Relaxed structures from a DFT study of C substituting for Si at the coincidence interface of Si-terminated CoSi2(111) with Ru(0001)

They can include metastable forms and reference structures, such as a clean host or a free molecule. Learned potentials proposed many of the starting structures, and made any amorphous part.

A periodic cell (CCo35Ru52Si69), relaxed in r2SCAN with the first 34 atoms held:
157
Lattice="9.3964 3.255 0 -7.5171 6.51 0 5.6379 -1.085 23.7908" pbc="T T T"
Ru 3.912 2.855 18.976
Ru 2.38 4.944 18.976
Ru 4.955 5.226 18.976
Ru 8.289 0.727 19.127
Ru 1.214 2.445 19.085
Ru 6.659 3.095 19.085
Ru 12.126 3.571 19.127
Ru 7.745 5.472 19.127
Ru 3.374 7.486 19.085
Ru 5.478 0.576 19.239
Ru -0.377 4.727 19.239
Ru 6.146 7.722 19.239
Ru 9.387 3.257 19.702
Si 7.393 1.989 21.032
Si 11.482 2.164 21.032
Si -1.889 5.427 21.043
Si 9.285 5.617 21.032
Si 3.792 1.95 21.06
Si 1.656 5.5 21.06
Si 5.798 5.575 21.06
Co 3.749 4.342 21.362
Co 9.461 1.158 21.522
Co 7.531 4.242 21.522
Co 11.167 4.371 21.522
Co 5.596 1.034 21.928
Co -0.04 4.396 21.928
Co 5.69 7.596 21.928
Si 1.897 3.27 22.482
Si 5.603 3.274 22.482
Si 9.387 3.257 22.494
Si 3.747 6.482 22.482
Si 7.528 0.05 22.628
Si 13.093 3.25 22.628
Si 7.539 6.47 22.628
Si -1.886 5.42 0.131
Si 3.772 2.176 0.175
Si 1.872 5.391 0.174
Si 5.606 5.431 0.176
Si -0.014 2.159 0.37
Si -5.643 5.416 0.369
Si -0.011 8.668 0.366
Co -3.72 4.322 0.983
Co 3.749 4.33 0.968
Co -0.019 4.371 0.982
Co -1.922 7.553 0.982
Co 1.912 1.097 1.08
Co 7.458 4.35 1.084
Co 1.873 7.533 1.077
Si 5.594 3.218 1.816
Si 9.384 3.24 1.809
Si -1.875 3.264 1.825
Si 1.868 3.277 1.803
Si -3.755 6.472 1.841
Si -0.037 6.494 1.823
Si 3.786 6.481 1.794
Si -3.761 4.325 3.323
Si 0.003 4.31 3.317
Si 3.747 4.32 3.294
Si -1.89 7.56 3.314
Si 1.885 1.056 3.365
Si 7.483 4.311 3.372
Si 1.868 7.556 3.362
Co -1.891 3.237 4.118
Co 1.895 3.224 4.109
Co 5.584 3.215 4.126
Co 9.39 3.224 4.086
Co -0.016 6.464 4.12
Co 3.759 6.474 4.089
Co -3.753 6.492 4.15
Si -0.012 2.144 4.83
Si 7.495 2.136 4.815
Si -1.887 5.388 4.908
Si 1.881 5.39 4.888
Si 5.626 5.396 4.891
Si 3.754 8.639 4.852
Si 3.746 2.132 4.962
Si -1.917 3.234 6.417
Si 1.91 3.22 6.391
Si 5.59 3.212 6.417
Si 9.377 3.208 6.353
Si 0.007 6.421 6.409
Si -3.744 6.494 6.427
Si 3.747 6.46 6.387
Co 7.492 2.104 7.09
Co 0.004 2.168 7.113
Co 1.901 5.324 7.228
Co -1.898 5.39 7.248
Co 5.589 5.377 7.22
Co 3.777 8.629 7.156
Co 3.746 2.137 7.459
Si 1.808 1.012 7.784
Si 7.523 4.301 7.797
Si 1.873 7.537 7.838
Si 5.67 1.041 7.953
Si -0.023 4.333 8.011
Si 5.643 7.525 8.023
Si 3.784 4.308 8.101
Si 7.511 2.129 9.319
C 4.063 2.553 9.297
Si 0.116 2.195 9.358
Si 3.829 8.69 9.405
Si 1.895 5.379 9.505
Si 5.687 5.355 9.508
Si -1.932 5.469 9.52
Co 2.606 1.53 9.837
Co 7.708 4.294 10.011
Co 1.917 7.624 10.082
Co 5.295 1.255 10.253
Co -0.059 4.475 10.42
Co 5.684 7.499 10.449
Co 3.825 4.076 10.49
Si 3.713 6.549 10.862
Si -0.017 6.739 10.915
Si 3.52 -0.085 11.043
Si 1.606 3.159 11.011
Si 6.088 3.24 11.026
Si 9.428 3.224 10.982
Si 7.618 6.3 10.953
Ru -1.919 5.464 12.151
Ru 1.402 1.002 12.649
Ru 7.884 3.978 12.744
Ru 6.724 1.45 12.845
Ru -0.258 3.244 12.85
Ru 2.025 8.116 12.795
Ru 4.099 1.248 12.9
Ru 0.832 5.642 12.878
Ru 6.288 6.26 12.914
Ru 4.751 8.342 12.893
Ru 2.557 3.463 13.028
Ru 5.124 3.755 13.022
Ru 3.581 5.878 13.027
Ru 2.735 0.259 14.911
Ru 5.496 0.456 14.937
Ru 1.122 2.447 14.926
Ru 6.709 3.024 14.94
Ru 9.402 3.278 14.863
Ru 7.809 5.538 14.916
Ru 0.692 7.282 14.914
Ru 3.931 2.712 15.042
Ru -0.495 4.789 14.953
Ru 2.236 5.021 15.015
Ru 5.084 5.317 15.028
Ru 3.418 7.572 14.958
Ru 6.244 7.817 14.97
Ru 2.41 3.383 16.962
Ru 5.258 3.68 16.968
Ru 7.998 3.933 17.038
Ru 10.661 4.139 17.035
Ru 0.794 5.684 17.049
Ru 3.573 5.98 16.967
Ru 4.072 1.121 17.055
Ru 6.786 1.426 17.074
Ru 9.502 1.736 17.056
Ru -0.302 3.173 17.077
Ru -1.887 5.435 17.125
Ru 6.377 6.241 17.053
Ru 4.754 8.446 17.081

A slab (CCo35Ru52Si69), relaxed in r2SCAN with the first 34 atoms held:
157
Lattice="9.3964 3.255 0 -7.5171 6.51 0 0 0 34.78" pbc="T T F"
Ru 3.912 2.855 12.574
Ru 2.38 4.944 12.574
Ru 4.955 5.226 12.574
Ru -1.651 2.217 12.725
Ru 1.214 2.445 12.683
Ru 6.659 3.095 12.683
Ru -4.788 6.826 12.725
Ru 0.772 7.237 12.725
Ru 3.374 7.486 12.683
Ru -3.25 4.467 12.837
Ru -0.377 4.727 12.837
Ru -2.039 7.086 12.837
Ru 9.387 3.257 13.3
Si -0.111 2.362 14.631
Si -5.432 5.419 14.631
Si -1.889 5.427 14.641
Si -0.124 8.499 14.631
Si 3.792 1.951 14.658
Si 1.656 5.5 14.658
Si 5.798 5.575 14.658
Co 3.749 4.342 14.96
Co 1.771 1.116 15.12
Co 7.531 4.242 15.12
Co 1.944 7.668 15.12
Co -3.706 4.341 15.526
Co -0.04 4.396 15.526
Co -1.921 7.544 15.526
Si 1.897 3.27 16.08
Si 5.603 3.274 16.08
Si 9.387 3.257 16.092
Si 3.747 6.482 16.08
Si -1.857 3.215 16.226
Si -3.821 6.505 16.226
Si 0.011 6.56 16.226
C 1.152 2.499 5.55
Ru 1.311 0.811 6.444
Ru 2.54 3.478 6.435
Ru -3.032 2.932 6.508
Ru -0.381 3.215 6.457
Ru 5.21 3.684 6.501
Ru 7.889 3.873 6.505
Ru -4.618 5.192 6.512
Ru -1.893 5.418 6.52
Ru 0.832 5.751 6.519
Ru 3.593 5.936 6.495
Ru -3.385 7.637 6.517
Ru -0.714 7.931 6.525
Ru 2.006 8.184 6.499
Ru -1.589 2.247 8.526
Ru 1.132 2.486 8.534
Ru 3.919 2.727 8.505
Ru 6.671 2.993 8.532
Ru 9.383 3.253 8.529
Ru 2.272 5.011 8.501
Ru 5.058 5.29 8.514
Ru -4.762 6.76 8.528
Ru 3.463 7.551 8.52
Ru -3.184 4.526 8.565
Ru -0.462 4.754 8.554
Ru -2.005 6.99 8.57
Ru 0.715 7.275 8.552
Ru 2.439 3.398 10.533
Ru 5.224 3.676 10.541
Ru 3.585 5.96 10.539
Ru 1.27 0.901 10.648
Ru -3.036 2.957 10.632
Ru 0.823 5.657 10.649
Ru -3.446 7.66 10.648
Ru -0.294 3.171 10.674
Ru 7.986 3.913 10.678
Ru -4.641 5.181 10.681
Ru -1.885 5.425 10.723
Ru -0.727 7.936 10.69
Ru 2.009 8.224 10.662
Si 3.746 4.341 17.512
Si 1.849 1.096 17.562
Si 7.508 4.317 17.562
Si 1.889 7.609 17.563
Si -3.768 4.335 17.753
Si -0.007 4.341 17.753
Si -1.895 7.595 17.754
Co 1.916 3.24 18.369
Co 5.611 3.303 18.365
Co 9.387 3.256 18.357
Co 3.712 6.475 18.369
Co -1.884 3.208 18.474
Co -3.812 6.527 18.474
Co 0.027 6.534 18.471
Si 0.026 2.154 19.187
Si 3.765 2.188 19.209
Si -5.679 5.398 19.184
Si -1.89 5.422 19.215
Si 1.878 5.395 19.208
Si 5.6 5.429 19.206
Si -0.019 8.719 19.173
Si 1.879 3.246 20.707
Si 5.626 3.261 20.7
Si 9.387 3.253 20.689
Si 3.739 6.502 20.705
Si -1.888 3.247 20.76
Si -3.77 6.507 20.761
Si -0.007 6.504 20.757
Co 0.003 2.159 21.484
Co 3.755 2.173 21.504
Co -5.659 5.415 21.481
Co -1.888 5.418 21.506
Co 1.871 5.409 21.504
Co 5.616 5.423 21.5
Co -0.011 8.687 21.459
Si 7.507 4.337 22.234
Si -1.882 7.595 22.243
Si 1.86 7.589 22.234
Si 1.873 1.075 22.254
Si -3.777 4.336 22.256
Si -0.008 4.325 22.262
Si 3.748 4.334 22.262
Si -0.004 2.167 23.795
Si 3.745 2.16 23.806
Si -5.646 5.414 23.787
Si -1.891 5.412 23.801
Si 1.875 5.408 23.806
Si 5.624 5.424 23.798
Si -0.01 8.677 23.759
Co 7.505 4.335 24.532
Co -1.883 7.584 24.541
Co 1.866 7.588 24.532
Co 1.866 1.067 24.567
Co -3.771 4.334 24.566
Co -0.011 4.337 24.575
Co 3.759 4.327 24.574
Si -1.887 3.243 25.338
Si 1.87 3.24 25.326
Si 5.641 3.237 25.323
Si -3.764 6.506 25.34
Si -0.006 6.509 25.329
Si 3.741 6.501 25.332
Si 1.857 9.751 25.316
Si 7.507 4.347 26.824
Si -1.9 7.575 26.829
Si 1.879 7.578 26.824
Si 1.826 1.05 26.871
Si -3.768 4.33 26.861
Si 3.789 4.3 26.877
Si -0.009 4.376 26.877
Co 1.87 3.241 27.6
Co 5.678 3.214 27.599
Co -1.883 3.25 27.629
Co -3.778 6.501 27.629
Co 3.75 6.488 27.619
Co -0.006 6.553 27.607
Co 1.819 9.726 27.592
Si 0.006 2.17 28.23
Si 3.729 2.164 28.231
Si -5.643 5.411 28.244
Si 1.876 5.388 28.232
Si 5.625 5.421 28.246
Si -1.895 5.407 28.253

A slab (CCo35Ru52Si69), relaxed in r2SCAN with the first 34 atoms held:
157
Lattice="9.3964 3.255 0 -7.5171 6.51 0 0 0 34.78" pbc="T T F"
Ru 3.912 2.855 12.574
Ru 2.38 4.944 12.574
Ru 4.955 5.226 12.574
Ru -1.651 2.217 12.725
Ru 1.214 2.445 12.683
Ru 6.659 3.095 12.683
Ru -4.788 6.826 12.725
Ru 0.772 7.237 12.725
Ru 3.374 7.486 12.683
Ru -3.25 4.467 12.837
Ru -0.377 4.727 12.837
Ru -2.039 7.086 12.837
Ru 9.387 3.257 13.3
Si -0.111 2.362 14.631
Si -5.432 5.419 14.631
Si -1.889 5.427 14.641
Si -0.124 8.499 14.631
Si 3.792 1.951 14.658
Si 1.656 5.5 14.658
Si 5.798 5.575 14.658
Co 3.749 4.342 14.96
Co 1.771 1.116 15.12
Co 7.531 4.242 15.12
Co 1.944 7.668 15.12
Co -3.706 4.341 15.526
Co -0.04 4.396 15.526
Co -1.921 7.544 15.526
Si 1.897 3.27 16.08
Si 5.603 3.274 16.08
Si 9.387 3.257 16.092
Si 3.747 6.482 16.08
Si -1.857 3.215 16.226
Si -3.821 6.505 16.226
Si 0.011 6.56 16.226
Ru 1.298 0.908 6.505
Ru -3.039 2.942 6.517
Ru -0.306 3.17 6.52
Ru 2.449 3.412 6.503
Ru 5.206 3.676 6.503
Ru 7.95 3.931 6.504
Ru -4.63 5.182 6.52
Ru -1.886 5.425 6.523
Ru 0.841 5.671 6.517
Ru 3.6 5.933 6.504
Ru -3.463 7.665 6.517
Ru -0.722 7.922 6.518
Ru 2.006 8.181 6.504
Ru -1.592 2.255 8.539
Ru 1.123 2.482 8.517
Ru 3.912 2.736 8.513
Ru 6.674 2.993 8.517
Ru 9.387 3.256 8.533
Ru 2.28 5.003 8.514
Ru 5.059 5.282 8.514
Ru -4.779 6.754 8.539
Ru 0.709 7.266 8.539
Ru 3.455 7.546 8.518
Ru -3.184 4.534 8.562
Ru -0.466 4.75 8.562
Ru -2.012 6.995 8.561
Ru 2.43 3.393 10.542
Ru 5.231 3.674 10.542
Ru 3.588 5.96 10.542
Ru -3.04 2.961 10.634
Ru 0.824 5.664 10.635
Ru -3.448 7.659 10.634
Ru 1.266 0.893 10.66
Ru -0.296 3.167 10.681
Ru 7.978 3.916 10.661
Ru -4.642 5.178 10.681
Ru -1.888 5.428 10.723
Ru -0.728 7.937 10.682
Ru 2.003 8.217 10.661
Si 3.747 4.342 17.516
Si 1.849 1.097 17.562
Si 7.51 4.319 17.562
Si 1.891 7.61 17.561
Si -3.768 4.337 17.753
Si -0.008 4.345 17.753
Si -1.891 7.6 17.753
Co 1.913 3.242 18.369
Co 5.616 3.307 18.369
Co 9.387 3.256 18.357
Co 3.714 6.477 18.371
Co -1.885 3.209 18.473
Co -3.809 6.531 18.469
Co 0.03 6.54 18.471
Si 0.025 2.155 19.186
Si 3.767 2.193 19.201
Si -5.677 5.402 19.181
Si -1.889 5.426 19.205
Si 1.879 5.397 19.208
Si 5.6 5.433 19.214
Si -0.016 8.721 19.178
Si -0.003 0.002 20.688
Si 1.874 3.247 20.706
Si 5.632 3.271 20.705
Si 3.74 6.504 20.707
Si -1.891 3.248 20.76
Si -3.769 6.512 20.753
Si -0.002 6.51 20.757
Co -0.007 2.156 21.485
Co 3.756 2.178 21.492
Co -5.655 5.421 21.477
Co -1.886 5.421 21.49
Co 1.871 5.409 21.505
Co 5.616 5.432 21.514
Co 0.003 8.696 21.47
Si 1.872 1.085 22.245
Si -1.876 7.601 22.22
Si 1.872 7.589 22.247
Si -3.774 4.348 22.259
Si -0.01 4.324 22.255
Si 3.749 4.336 22.266
Si 7.5 4.34 22.267
Si -0.045 2.143 23.793
Si 3.772 2.172 23.781
Si -5.643 5.446 23.779
Si -1.875 5.416 23.771
Si 1.872 5.401 23.797
Si 5.611 5.46 23.808
Si 0.03 8.672 23.773
Co -1.833 7.574 24.51
Co 1.867 1.105 24.558
Co -0.04 4.303 24.564
Co 3.753 4.332 24.59
Co 7.457 4.315 24.59
Co -3.763 4.404 24.576
Co 1.913 7.584 24.559
Si -1.936 3.235 25.342
Si 1.835 3.267 25.32
Si 0.071 6.465 25.292
Si 3.788 6.516 25.342
Si -3.755 6.595 25.3
Si 1.866 9.759 25.314
Si 5.598 3.196 25.352
Si -1.67 7.435 26.727
Si 1.831 1.154 26.855
Si -0.147 4.263 26.862
Si 3.714 4.313 26.868
Si 7.411 4.25 26.879
Si -3.737 4.646 26.853
Si 1.977 7.572 26.886
Co -2.175 3.179 27.646
Co 1.822 3.293 27.629
Co 9.359 3.26 27.589
Co 0.117 6.408 27.6
Co 4.013 6.551 27.639
Co -3.651 6.984 27.622
Co 5.251 2.837 27.69
C 3.409 2.34 27.848
Si -0.007 8.622 28.243
Si -0.127 2.197 28.259
Si -1.872 5.429 28.319
Si 2.049 5.489 28.316
Si -5.583 5.555 28.279
Si 5.564 5.014 28.388

A slab (Co35Ru52Si70), relaxed in r2SCAN with the first 34 atoms held:
157
Lattice="9.3964 3.255 0 -7.5171 6.51 0 0 0 34.78" pbc="T T F"
Ru 3.912 2.855 12.574
Ru 2.38 4.944 12.574
Ru 4.955 5.226 12.574
Ru -1.651 2.217 12.725
Ru 1.214 2.445 12.683
Ru 6.659 3.095 12.683
Ru -4.788 6.826 12.725
Ru 0.772 7.237 12.725
Ru 3.374 7.486 12.683
Ru -3.25 4.467 12.837
Ru -0.377 4.727 12.837
Ru -2.039 7.086 12.837
Ru 9.387 3.257 13.3
Si -0.111 2.362 14.631
Si -5.432 5.419 14.631
Si -1.889 5.427 14.641
Si -0.124 8.499 14.631
Si 3.792 1.951 14.658
Si 1.656 5.5 14.658
Si 5.798 5.575 14.658
Co 3.749 4.342 14.96
Co 1.771 1.116 15.12
Co 7.531 4.242 15.12
Co 1.944 7.668 15.12
Co -3.706 4.341 15.526
Co -0.04 4.396 15.526
Co -1.921 7.544 15.526
Si 1.897 3.27 16.08
Si 5.603 3.274 16.08
Si 9.387 3.257 16.092
Si 3.747 6.482 16.08
Si -1.857 3.215 16.226
Si -3.821 6.505 16.226
Si 0.011 6.56 16.226
Ru 1.298 0.908 6.505
Ru -3.039 2.942 6.517
Ru -0.306 3.17 6.52
Ru 2.448 3.412 6.503
Ru 5.206 3.676 6.503
Ru 7.95 3.931 6.504
Ru -4.63 5.182 6.52
Ru -1.887 5.424 6.523
Ru 0.841 5.671 6.517
Ru 3.6 5.933 6.504
Ru -3.463 7.665 6.517
Ru -0.722 7.922 6.518
Ru 2.006 8.181 6.504
Ru -1.592 2.255 8.539
Ru 1.123 2.482 8.517
Ru 3.912 2.736 8.513
Ru 6.674 2.993 8.517
Ru 9.387 3.256 8.533
Ru 2.28 5.003 8.514
Ru 5.059 5.282 8.514
Ru -4.779 6.754 8.539
Ru 0.709 7.266 8.539
Ru 3.455 7.546 8.518
Ru -3.184 4.534 8.562
Ru -0.466 4.749 8.562
Ru -2.012 6.995 8.561
Ru 2.43 3.393 10.542
Ru 5.231 3.674 10.542
Ru 3.588 5.96 10.542
Ru -3.04 2.961 10.634
Ru 0.824 5.664 10.634
Ru -3.448 7.659 10.634
Ru 1.266 0.893 10.66
Ru -0.296 3.167 10.681
Ru 7.978 3.916 10.661
Ru -4.642 5.178 10.681
Ru -1.888 5.428 10.723
Ru -0.728 7.937 10.682
Ru 2.003 8.217 10.661
Si 3.749 4.342 17.518
Si 1.848 1.096 17.563
Si 7.509 4.318 17.562
Si 1.89 7.611 17.561
Si -3.768 4.338 17.753
Si -0.007 4.343 17.753
Si -1.891 7.598 17.753
Co 1.915 3.241 18.369
Co 5.617 3.304 18.37
Co 9.386 3.256 18.357
Co 3.713 6.48 18.37
Co -1.885 3.209 18.47
Co -3.81 6.531 18.47
Co 0.03 6.538 18.47
Si 0.025 2.155 19.183
Si 3.768 2.193 19.206
Si -5.678 5.403 19.182
Si -1.889 5.426 19.204
Si 1.879 5.396 19.205
Si 5.599 5.432 19.206
Si -0.016 8.718 19.182
Si 1.879 3.247 20.707
Si 5.632 3.267 20.707
Si 9.388 3.255 20.686
Si 3.739 6.508 20.706
Si -1.89 3.249 20.756
Si -3.771 6.515 20.756
Si -0.001 6.511 20.756
Co -0.004 2.154 21.478
Co 3.761 2.177 21.501
Co -5.661 5.427 21.478
Co -1.887 5.425 21.487
Co 1.873 5.411 21.501
Co 5.616 5.43 21.502
Co 0.001 8.691 21.477
Si -3.778 4.347 22.24
Si -0.01 4.324 22.24
Si -1.876 7.598 22.24
Si 1.874 1.088 22.256
Si 3.75 4.338 22.271
Si 7.502 4.338 22.257
Si 1.873 7.588 22.256
Si -0.043 2.142 23.784
Si 3.784 2.175 23.795
Si -1.886 5.423 23.767
Si 1.862 5.392 23.794
Si 5.607 5.449 23.794
Si -5.648 5.467 23.784
Si 0.033 8.659 23.784
Co -0.058 4.298 24.539
Co -3.774 4.402 24.54
Co -1.827 7.567 24.54
Co 1.866 1.134 24.571
Co 3.751 4.337 24.595
Co 7.466 4.307 24.572
Co 1.92 7.571 24.571
Si -1.968 3.212 25.311
Si 9.389 3.252 25.317
Si 0.067 6.456 25.309
Si -3.76 6.598 25.311
Si 5.613 3.197 25.361
Si 1.834 3.293 25.361
Si 3.806 6.518 25.36
Si -0.267 4.227 26.8
Si -3.73 4.618 26.801
Si -1.66 7.42 26.8
Si 1.825 1.211 26.886
Si 7.422 4.229 26.886
Si 3.752 4.336 26.874
Si 2.008 7.568 26.885
Co -2.19 3.186 27.631
Co 0.2 6.275 27.629
Co -3.668 6.802 27.632
Co 1.873 9.761 27.582
Co 5.511 2.947 27.679
Co 1.669 3.506 27.679
Co 4.076 6.554 27.679
Si -0.159 2.169 28.26
Si -1.887 5.421 28.346
Si -5.566 5.552 28.262
Si 0.067 8.544 28.261
Si 3.441 2.373 28.428
Si 5.607 5.048 28.428
Si 2.208 5.586 28.427

A slab (CCo35Ru52Si69), relaxed in r2SCAN with the first 34 atoms held:
157
Lattice="9.3964 3.255 0 -7.5171 6.51 0 0 0 34.78" pbc="T T F"
Ru 3.912 2.855 12.574
Ru 2.38 4.944 12.574
Ru 4.955 5.226 12.574
Ru -1.651 2.217 12.725
Ru 1.214 2.445 12.683
Ru 6.659 3.095 12.683
Ru -4.788 6.826 12.725
Ru 0.772 7.237 12.725
Ru 3.374 7.486 12.683
Ru -3.25 4.467 12.837
Ru -0.377 4.727 12.837
Ru -2.039 7.086 12.837
Ru 9.387 3.257 13.3
Si -0.111 2.362 14.631
Si -5.432 5.419 14.631
Si -1.889 5.427 14.641
Si -0.124 8.499 14.631
Si 3.792 1.951 14.658
Si 1.656 5.5 14.658
Si 5.798 5.575 14.658
Co 3.749 4.342 14.96
Co 1.771 1.116 15.12
Co 7.531 4.242 15.12
Co 1.944 7.668 15.12
Co -3.706 4.341 15.526
Co -0.04 4.396 15.526
Co -1.921 7.544 15.526
Si 1.897 3.27 16.08
Si 5.603 3.274 16.08
Si 9.387 3.257 16.092
Si 3.747 6.482 16.08
Si -1.857 3.215 16.226
Si -3.821 6.505 16.226
Si 0.011 6.56 16.226
Ru 1.298 0.908 6.505
Ru -3.039 2.942 6.517
Ru -0.306 3.17 6.52
Ru 2.449 3.412 6.504
Ru 5.206 3.676 6.503
Ru 7.95 3.931 6.504
Ru -4.63 5.183 6.52
Ru -1.886 5.424 6.523
Ru 0.841 5.671 6.517
Ru 3.6 5.933 6.504
Ru -3.463 7.665 6.517
Ru -0.721 7.922 6.518
Ru 2.006 8.181 6.504
Ru -1.592 2.255 8.539
Ru 1.123 2.482 8.517
Ru 3.912 2.736 8.514
Ru 6.674 2.993 8.517
Ru 9.388 3.256 8.533
Ru 2.28 5.003 8.514
Ru 5.059 5.282 8.514
Ru -4.779 6.754 8.539
Ru 0.709 7.266 8.539
Ru 3.455 7.546 8.518
Ru -3.184 4.534 8.562
Ru -0.466 4.75 8.562
Ru -2.012 6.995 8.561
Ru 2.43 3.393 10.542
Ru 5.231 3.674 10.542
Ru 3.588 5.96 10.542
Ru -3.04 2.961 10.634
Ru 0.824 5.664 10.634
Ru -3.448 7.659 10.634
Ru 1.266 0.893 10.66
Ru -0.296 3.168 10.681
Ru 7.978 3.916 10.661
Ru -4.642 5.178 10.681
Ru -1.888 5.428 10.723
Ru -0.728 7.937 10.682
Ru 2.003 8.217 10.661
Si 3.747 4.342 17.512
Si 1.848 1.097 17.562
Si 7.508 4.319 17.562
Si 1.89 7.612 17.563
Si -3.767 4.337 17.752
Si -0.007 4.346 17.753
Si -1.894 7.597 17.753
Co 1.916 3.242 18.368
Co 5.614 3.304 18.367
Co 9.386 3.258 18.358
Co 3.713 6.477 18.367
Co -1.883 3.21 18.473
Co -3.812 6.529 18.473
Co 0.029 6.539 18.473
Si 0.027 2.158 19.184
Si 3.766 2.19 19.206
Si -5.679 5.401 19.18
Si -1.889 5.426 19.212
Si 1.88 5.397 19.206
Si 5.601 5.431 19.202
Si -0.016 8.72 19.177
Si 1.879 3.249 20.707
Si 5.624 3.262 20.703
Si 9.386 3.258 20.69
Si 3.74 6.505 20.702
Si -1.888 3.252 20.759
Si -3.767 6.511 20.761
Si -0.005 6.507 20.761
Co 0.002 2.167 21.482
Co 3.754 2.174 21.502
Co -5.658 5.421 21.474
Co -1.886 5.422 21.502
Co 1.876 5.41 21.501
Co 5.614 5.427 21.494
Co -0.013 8.69 21.468
Si -3.775 4.342 22.246
Si 7.508 4.343 22.231
Si 1.863 7.592 22.229
Si 1.871 1.079 22.254
Si -0.004 4.335 22.267
Si 3.751 4.334 22.266
Si -1.884 7.598 22.254
Si -0.007 2.188 23.789
Si 3.738 2.151 23.802
Si -5.651 5.42 23.778
Si -1.887 5.425 23.796
Si 1.89 5.405 23.801
Si 5.625 5.429 23.789
Si -0.008 8.687 23.771
Co -3.773 4.339 24.549
Co 7.505 4.354 24.529
Co 1.868 7.584 24.525
Co 1.841 1.07 24.567
Co 3.772 4.313 24.58
Co 0.002 4.355 24.582
Co -1.882 7.591 24.561
Si 1.876 3.239 25.344
Si 5.657 3.246 25.343
Si -1.887 3.281 25.331
Si -3.791 6.501 25.316
Si 0.004 6.518 25.346
Si 3.757 6.492 25.323
Si 1.846 9.748 25.328
Si 7.532 4.439 26.791
Si -1.928 7.563 26.816
Si 1.941 7.566 26.793
Si 1.793 1.034 26.881
Si -3.769 4.347 26.854
Si 3.822 4.297 26.89
Si 0.018 4.394 26.892
Co 1.902 3.226 27.62
Co -1.868 3.304 27.626
Co -3.787 6.522 27.599
Co 3.763 6.479 27.607
Co 1.729 9.69 27.619
Co 5.855 3.176 27.679
Co 0.028 6.7 27.683
C -0.483 8.381 27.988
Si 0.011 2.176 28.259
Si 3.802 2.18 28.275
Si -5.649 5.423 28.264
Si 1.877 5.398 28.258
Si 5.645 5.428 28.276
Si -1.871 5.466 28.291
